Relaxed structures from a DFT study of GaP (F-43m); in tension along [110]

They can include metastable forms, forms that only their symmetry keeps from distorting, and reference structures, such as a clean host or a free molecule. Many lattices were held, and may come from another functional.

The crystal (GaP), relaxed in r2SCAN with its tensile strain held at 1% and its other strains free:
{"group": "Imm2", "cell": {"a": 3.855, "b": 3.894, "c": 5.429}, "sites": [["Ga", "2a", 0, 0, 0.9993], ["P", "2b", 0, 0.5, 0.7507]]}

The crystal (GaP), relaxed in r2SCAN with its tensile strain held at 2.5% and its other strains free:
{"group": "Imm2", "cell": {"a": 3.854, "b": 3.952, "c": 5.395}, "sites": [["Ga", "2a", 0, 0, 0.9983], ["P", "2b", 0, 0.5, 0.7517]]}

The crystal (GaP), relaxed in r2SCAN with its tensile strain held at 5% and its other strains free:
{"group": "Imm2", "cell": {"a": 3.853, "b": 4.048, "c": 5.337}, "sites": [["Ga", "2a", 0, 0, 0.9969], ["P", "2b", 0, 0.5, 0.7531]]}

The crystal (GaP), relaxed in r2SCAN with its tensile strain held at 7.5% and its other strains free:
{"group": "Imm2", "cell": {"a": 3.855, "b": 4.144, "c": 5.271}, "sites": [["Ga", "2b", 0, 0.5, 0.9956], ["P", "2a", 0, 0, 0.7544]]}

The crystal (GaP), relaxed in r2SCAN with its tensile strain held at 10% and its other strains free:
{"group": "Imm2", "cell": {"a": 3.855, "b": 4.241, "c": 5.213}, "sites": [["Ga", "2b", 0, 0.5, 0.9943], ["P", "2a", 0, 0, 0.7557]]}

The crystal (GaP), relaxed in r2SCAN with its tensile strain held at 12.5% and its other strains free:
{"group": "Imm2", "cell": {"a": 3.856, "b": 4.337, "c": 5.146}, "sites": [["Ga", "2a", 0, 0, 0.9931], ["P", "2b", 0, 0.5, 0.7569]]}

The crystal (GaP), relaxed in r2SCAN with its tensile strain held at 15% and its other strains free:
{"group": "Imm2", "cell": {"a": 3.86, "b": 4.434, "c": 5.079}, "sites": [["Ga", "2a", 0, 0, 0.9921], ["P", "2b", 0, 0.5, 0.7579]]}

The crystal (GaP), relaxed in r2SCAN with its tensile strain held at 17.5% and its other strains free:
{"group": "Imm2", "cell": {"a": 3.863, "b": 4.53, "c": 5.012}, "sites": [["Ga", "2b", 0, 0.5, 0.991], ["P", "2a", 0, 0, 0.759]]}

The crystal (GaP), relaxed in r2SCAN with its tensile strain held at 20% and its other strains free:
{"group": "Imm2", "cell": {"a": 3.866, "b": 4.626, "c": 4.943}, "sites": [["Ga", "2b", 0, 0.5, 0.99], ["P", "2a", 0, 0, 0.76]]}

The crystal (GaP), relaxed in r2SCAN with its tensile strain held at 22.5% and its other strains free:
{"group": "Imm2", "cell": {"a": 3.869, "b": 4.723, "c": 4.873}, "sites": [["Ga", "2a", 0, 0, 0.9888], ["P", "2b", 0, 0.5, 0.7612]]}

The crystal (GaP), relaxed in r2SCAN with its tensile strain held at 30% and its other strains free:
{"group": "Imm2", "cell": {"a": 3.873, "b": 5.012, "c": 4.588}, "sites": [["Ga", "2b", 0, 0.5, 0.9831], ["P", "2a", 0, 0, 0.7669]]}

The crystal (GaP), relaxed in r2SCAN with its tensile strain held at 32.5% and its other strains free:
{"group": "Imm2", "cell": {"a": 3.865, "b": 5.108, "c": 4.468}, "sites": [["Ga", "2a", 0, 0, 0.9792], ["P", "2b", 0, 0.5, 0.7708]]}

The crystal (GaP), relaxed in r2SCAN with its tensile strain held at 25% and its other strains free:
{"group": "Imm2", "cell": {"a": 3.87, "b": 4.819, "c": 4.777}, "sites": [["Ga", "2a", 0, 0, 0.987], ["P", "2b", 0, 0.5, 0.763]]}

The crystal (GaP), relaxed in r2SCAN with its tensile strain held at 27.5% and its other strains free:
{"group": "Imm2", "cell": {"a": 3.871, "b": 4.916, "c": 4.677}, "sites": [["Ga", "2b", 0, 0.5, 0.9848], ["P", "2a", 0, 0, 0.7652]]}

The crystal (GaP), relaxed in PBEsol with its tensile strain held at 1% and its other strains free:
{"group": "Imm2", "cell": {"a": 3.847, "b": 3.886, "c": 5.417}, "sites": [["Ga", "2b", 0, 0.5, 0.9993], ["P", "2a", 0, 0, 0.7507]]}

The crystal (GaP), relaxed in PBEsol with its tensile strain held at 2.5% and its other strains free:
{"group": "Imm2", "cell": {"a": 3.845, "b": 3.943, "c": 5.382}, "sites": [["Ga", "2b", 0, 0.5, 0.9982], ["P", "2a", 0, 0, 0.7518]]}

The crystal (GaP), relaxed in PBEsol with its tensile strain held at 5% and its other strains free:
{"group": "Imm2", "cell": {"a": 3.845, "b": 4.04, "c": 5.319}, "sites": [["Ga", "2b", 0, 0.5, 0.9966], ["P", "2a", 0, 0, 0.7534]]}

The crystal (GaP), relaxed in PBEsol with its tensile strain held at 7.5% and its other strains free:
{"group": "Imm2", "cell": {"a": 3.846, "b": 4.136, "c": 5.254}, "sites": [["Ga", "2a", 0, 0, 0.9952], ["P", "2b", 0, 0.5, 0.7548]]}

The crystal (GaP), relaxed in PBEsol with its tensile strain held at 10% and its other strains free:
{"group": "Imm2", "cell": {"a": 3.848, "b": 4.232, "c": 5.187}, "sites": [["Ga", "2b", 0, 0.5, 0.9938], ["P", "2a", 0, 0, 0.7562]]}

The crystal (GaP), relaxed in PBEsol with its tensile strain held at 12.5% and its other strains free:
{"group": "Imm2", "cell": {"a": 3.849, "b": 4.328, "c": 5.117}, "sites": [["Ga", "2b", 0, 0.5, 0.9924], ["P", "2a", 0, 0, 0.7576]]}

The crystal (GaP), relaxed in PBEsol with its tensile strain held at 15% and its other strains free:
{"group": "Imm2", "cell": {"a": 3.851, "b": 4.424, "c": 5.041}, "sites": [["Ga", "2a", 0, 0, 0.9909], ["P", "2b", 0, 0.5, 0.7591]]}

The crystal (GaP), relaxed in PBEsol with its tensile strain held at 17.5% and its other strains free:
{"group": "Imm2", "cell": {"a": 3.856, "b": 4.521, "c": 4.959}, "sites": [["Ga", "2a", 0, 0, 0.9894], ["P", "2b", 0, 0.5, 0.7606]]}

The crystal (GaP), relaxed in PBEsol with its tensile strain held at 25% and its other strains free:
{"group": "Imm2", "cell": {"a": 3.86, "b": 4.809, "c": 4.547}, "sites": [["Ga", "2a", 0, 0, 0.9787], ["P", "2b", 0, 0.5, 0.7713]]}

The crystal (GaP), relaxed in PBEsol with its tensile strain held at 21.2% and its other strains free:
{"group": "Imm2", "cell": {"a": 3.86, "b": 4.663, "c": 4.793}, "sites": [["Ga", "2a", 0, 0, 0.9858], ["P", "2b", 0, 0.5, 0.7642]]}

The crystal (GaP), relaxed in PBEsol with its tensile strain held at 20% and its other strains free:
{"group": "Imm2", "cell": {"a": 3.858, "b": 4.617, "c": 4.858}, "sites": [["Ga", "2b", 0, 0.5, 0.9873], ["P", "2a", 0, 0, 0.7627]]}

The crystal (GaP), relaxed in PBEsol with its tensile strain held at 22.5% and its other strains free:
{"group": "Imm2", "cell": {"a": 3.861, "b": 4.713, "c": 4.724}, "sites": [["Ga", "2a", 0, 0, 0.9841], ["P", "2b", 0, 0.5, 0.7659]]}

The crystal (GaP), relaxed in RPBE with its tensile strain held at 1% and its other strains free:
{"group": "Imm2", "cell": {"a": 3.928, "b": 3.967, "c": 5.534}, "sites": [["Ga", "2b", 0, 0.5, 0.9994], ["P", "2a", 0, 0, 0.7506]]}

The crystal (GaP), relaxed in RPBE with its tensile strain held at 2.5% and its other strains free:
{"group": "Imm2", "cell": {"a": 3.927, "b": 4.026, "c": 5.5}, "sites": [["Ga", "2a", 0, 0, 0.9985], ["P", "2b", 0, 0.5, 0.7515]]}

The crystal (GaP), relaxed in RPBE with its tensile strain held at 5% and its other strains free:
{"group": "Imm2", "cell": {"a": 3.926, "b": 4.125, "c": 5.445}, "sites": [["Ga", "2b", 0, 0.5, 0.9972], ["P", "2a", 0, 0, 0.7528]]}

The crystal (GaP), relaxed in RPBE with its tensile strain held at 7.5% and its other strains free:
{"group": "Imm2", "cell": {"a": 3.926, "b": 4.223, "c": 5.388}, "sites": [["Ga", "2b", 0, 0.5, 0.996], ["P", "2a", 0, 0, 0.754]]}

The crystal (GaP), relaxed in RPBE with its tensile strain held at 10% and its other strains free:
{"group": "Imm2", "cell": {"a": 3.928, "b": 4.321, "c": 5.332}, "sites": [["Ga", "2b", 0, 0.5, 0.995], ["P", "2a", 0, 0, 0.755]]}

The crystal (GaP), relaxed in RPBE with its tensile strain held at 12.5% and its other strains free:
{"group": "Imm2", "cell": {"a": 3.928, "b": 4.419, "c": 5.273}, "sites": [["Ga", "2a", 0, 0, 0.994], ["P", "2b", 0, 0.5, 0.756]]}

The crystal (GaP), relaxed in RPBE with its tensile strain held at 15% and its other strains free:
{"group": "Imm2", "cell": {"a": 3.932, "b": 4.517, "c": 5.217}, "sites": [["Ga", "2a", 0, 0, 0.9932], ["P", "2b", 0, 0.5, 0.7568]]}

The crystal (GaP), relaxed in RPBE with its tensile strain held at 17.5% and its other strains free:
{"group": "Imm2", "cell": {"a": 3.933, "b": 4.616, "c": 5.157}, "sites": [["Ga", "2a", 0, 0, 0.9923], ["P", "2b", 0, 0.5, 0.7577]]}

The crystal (GaP), relaxed in RPBE with its tensile strain held at 20% and its other strains free:
{"group": "Imm2", "cell": {"a": 3.934, "b": 4.714, "c": 5.095}, "sites": [["Ga", "2b", 0, 0.5, 0.9915], ["P", "2a", 0, 0, 0.7585]]}

The crystal (GaP), relaxed in RPBE with its tensile strain held at 22.5% and its other strains free:
{"group": "Imm2", "cell": {"a": 3.938, "b": 4.812, "c": 5.034}, "sites": [["Ga", "2b", 0, 0.5, 0.9906], ["P", "2a", 0, 0, 0.7594]]}

The crystal (GaP), relaxed in RPBE with its tensile strain held at 27.5% and its other strains free:
{"group": "Imm2", "cell": {"a": 3.941, "b": 5.008, "c": 4.888}, "sites": [["Ga", "2a", 0, 0, 0.9886], ["P", "2b", 0, 0.5, 0.7614]]}

The crystal (GaP), relaxed in RPBE with its tensile strain held at 30% and its other strains free:
{"group": "Imm2", "cell": {"a": 3.941, "b": 5.107, "c": 4.801}, "sites": [["Ga", "2a", 0, 0, 0.987], ["P", "2b", 0, 0.5, 0.763]]}

The crystal (GaP), relaxed in RPBE with its tensile strain held at 32.5% and its other strains free:
{"group": "Imm2", "cell": {"a": 3.94, "b": 5.205, "c": 4.705}, "sites": [["Ga", "2b", 0, 0.5, 0.9847], ["P", "2a", 0, 0, 0.7653]]}

The crystal (GaP), relaxed in RPBE with its tensile strain held at 25% and its other strains free:
{"group": "Imm2", "cell": {"a": 3.939, "b": 4.91, "c": 4.964}, "sites": [["Ga", "2b", 0, 0.5, 0.9897], ["P", "2a", 0, 0, 0.7603]]}
